Relaxed structures: GaAs0.8125P0.1875/In0.1875Al0.8125As0.0625P0.9375 on GaAs(001)

Each layer is strained to the substrate's lattice, and an alloy is one quasirandom cell.

A superlattice of the two layers (Al20As21Ga24In4P27), relaxed in r2SCAN:
96
Lattice="7.9917 0 0 0 7.9917 0 0 0 33.0558" pbc="T T T"
Ga 7.986 4.009 0.643
Ga 4 7.987 0.634
Ga 7.987 7.975 0.643
Ga 4.002 3.998 0.675
As 1.994 4.007 2.067
As 5.999 4.008 2.078
As 2.002 7.979 2.053
As 5.989 7.978 2.062
Ga 1.992 1.995 3.452
Ga 6 1.994 3.457
Ga 2.036 5.995 3.496
Ga 5.955 5.996 3.503
As 0.001 1.995 4.881
As 3.995 1.997 4.853
As 0.001 5.996 4.883
P 3.994 5.994 4.857
Ga 3.995 4.04 6.223
Ga 3.995 7.947 6.222
Ga 0.001 3.997 6.296
Ga 0.001 7.989 6.297
As 2.023 4.003 7.676
As 5.968 4.003 7.675
As 2.022 7.984 7.673
As 5.969 7.984 7.672
Ga 2.052 1.995 9.082
Ga 5.939 1.996 9.083
Ga 2.045 5.996 9.095
Ga 5.946 5.996 9.095
P 3.995 1.992 10.449
As 0 1.997 10.459
As 0 5.995 10.461
P 3.995 6.001 10.451
Ga 3.995 0.002 11.786
Ga 3.995 3.996 11.754
Ga 0.001 4.002 11.875
Ga 0.001 7.987 11.877
As 2.045 4.004 13.226
As 5.948 4.003 13.219
As 5.967 7.987 13.249
As 2.025 7.987 13.253
Ga 2.034 2.011 14.641
Ga 5.958 2.012 14.634
Ga 2.073 5.984 14.673
Ga 5.92 5.983 14.663
As 7.989 2.098 15.993
As 7.987 5.898 15.982
As 4 1.99 16.103
P 4.002 6.002 16.086
Al 4 4.046 17.45
Al 7.987 4.006 17.505
Al 4.005 7.943 17.489
In 7.981 7.987 17.499
P 2.024 4.016 18.795
P 5.967 4.011 18.816
P 2.101 7.975 18.896
P 5.889 7.981 18.936
Al 2.038 2.02 20.125
Al 5.95 2.031 20.178
Al 2.03 5.974 20.181
Al 5.961 5.965 20.208
P 0.025 2.09 21.393
P 3.964 2.005 21.524
P 0.012 5.909 21.453
P 3.983 5.994 21.568
Al 0.069 3.978 22.829
Al 3.934 3.982 22.847
In 0.024 0.025 22.879
Al 3.971 0.022 22.892
As 5.991 3.89 24.145
P 2.01 3.993 24.246
P 5.894 0.101 24.265
P 2.097 0 24.358
Al 2.029 2.026 25.631
Al 2.032 5.963 25.635
Al 5.959 1.992 25.666
In 5.957 5.991 25.661
P 0.007 2.089 26.91
P 3.984 2.009 27.033
P 0.107 5.898 26.999
P 3.884 5.983 27.123
In 0.029 0.02 28.382
Al 3.968 0.018 28.394
Al 0.019 3.973 28.364
Al 3.976 3.976 28.406
P 1.988 3.97 29.739
P 6.003 3.989 29.695
P 2.097 0.017 29.837
P 5.898 0.003 29.776
Al 5.979 5.975 31.046
Al 2.008 2.016 31.108
Al 5.983 2.013 31.061
Al 2.012 5.97 31.066
P 4.007 2.019 32.402
P 7.98 1.997 32.386
P 4.001 5.969 32.385
P 7.986 5.992 32.351
